Relaxed structures: Ni9ZnGa2

In Ni9ZnGa2, one Ni atom in 36 (site 3 of 4) was replaced by Co or Ag. All runs used one cell of 48 atoms, in which the atoms and the lattice relaxed.

Ni9ZnGa2 (P4/mmm), spin-polarized, relaxed in r2SCAN:
{"group": "P4/mmm", "cell": {"a": 3.535, "c": 10.627}, "sites": [["Ga", "2h", 0.5, 0.5, 0.3324], ["Ni", "1a", 0, 0, 0], ["Ni", "2e", 0, 0.5, 0.5], ["Ni", "2g", 0, 0, 0.3338], ["Ni", "4i", 0, 0.5, 0.1667], ["Zn", "1c", 0.5, 0.5, 0]]}

Co substituting for Ni (site 3 of 4) in Ni9ZnGa2 (P4/mmm), 1 in 36, spin-polarized, relaxed in PBEsol:
{"group": "I4mm", "cell": {"a": 7.054, "c": 21.161}, "sites": [["Co", "2a", 0, 0, 0.1663], ["Ga", "8c", 0.2485, 0.2485, 0.6663], ["Ga", "8c", 0.2496, 0.2496, 0.3337], ["Ni", "2a", 0, 0, 0.3332], ["Ni", "2a", 0, 0, 0.5], ["Ni", "2a", 0, 0, 0.6668], ["Ni", "2a", 0, 0, 0.8334], ["Ni", "2a", 0, 0, 0.9999], ["Ni", "4b", 0, 0.5, 0.1668], ["Ni", "4b", 0, 0.5, 0.3333], ["Ni", "4b", 0, 0.5, 0.4998], ["Ni", "8d", 0, 0.2495, 0.2496], ["Ni", "8d", 0, 0.2496, 0.0837], ["Ni", "8d", 0, 0.2499, 0.9166], ["Ni", "8d", 0, 0.2499, 0.4168], ["Ni", "8d", 0, 0.2504, 0.7502], ["Ni", "8d", 0, 0.2504, 0.5831], ["Zn", "8c", 0.2497, 0.2497, 0]]}

Ag substituting for Ni (site 3 of 4) in Ni9ZnGa2 (P4/mmm), 1 in 36, spin-polarized, relaxed in r2SCAN:
{"group": "I4mm", "cell": {"a": 7.122, "c": 21.221}, "sites": [["Ag", "2a", 0, 0, 0.167], ["Ga", "8c", 0.2419, 0.2419, 0.6661], ["Ga", "8c", 0.2496, 0.2496, 0.8345], ["Ni", "2a", 0, 0, 0.0003], ["Ni", "2a", 0, 0, 0.333], ["Ni", "2a", 0, 0, 0.4995], ["Ni", "2a", 0, 0, 0.6669], ["Ni", "2a", 0, 0, 0.8337], ["Ni", "4b", 0, 0.5, 0.1669], ["Ni", "4b", 0, 0.5, 0.3344], ["Ni", "4b", 0, 0.5, 0.4989], ["Ni", "8d", 0, 0.2488, 0.5822], ["Ni", "8d", 0, 0.2491, 0.7511], ["Ni", "8d", 0, 0.2495, 0.4165], ["Ni", "8d", 0, 0.2495, 0.9168], ["Ni", "8d", 0, 0.2565, 0.2524], ["Ni", "8d", 0, 0.2567, 0.0811], ["Zn", "8c", 0.2496, 0.2496, 0.4993]]}

Ag substituting for Ni (site 3 of 4) in Ni9ZnGa2 (P4/mmm), 1 in 36, spin-polarized, relaxed in PBEsol:
{"group": "I4mm", "cell": {"a": 7.106, "c": 21.119}, "sites": [["Ag", "2a", 0, 0, 0.1669], ["Ga", "8c", 0.2423, 0.2423, 0.6662], ["Ga", "8c", 0.2497, 0.2497, 0.8343], ["Ni", "2a", 0, 0, 0.0006], ["Ni", "2a", 0, 0, 0.3329], ["Ni", "2a", 0, 0, 0.4995], ["Ni", "2a", 0, 0, 0.6668], ["Ni", "2a", 0, 0, 0.8338], ["Ni", "4b", 0, 0.5, 0.1668], ["Ni", "4b", 0, 0.5, 0.3347], ["Ni", "4b", 0, 0.5, 0.4986], ["Ni", "8d", 0, 0.2489, 0.5822], ["Ni", "8d", 0, 0.249, 0.751], ["Ni", "8d", 0, 0.2492, 0.4165], ["Ni", "8d", 0, 0.2492, 0.9169], ["Ni", "8d", 0, 0.2566, 0.2523], ["Ni", "8d", 0, 0.2569, 0.0811], ["Zn", "8c", 0.2496, 0.2496, 0.4993]]}
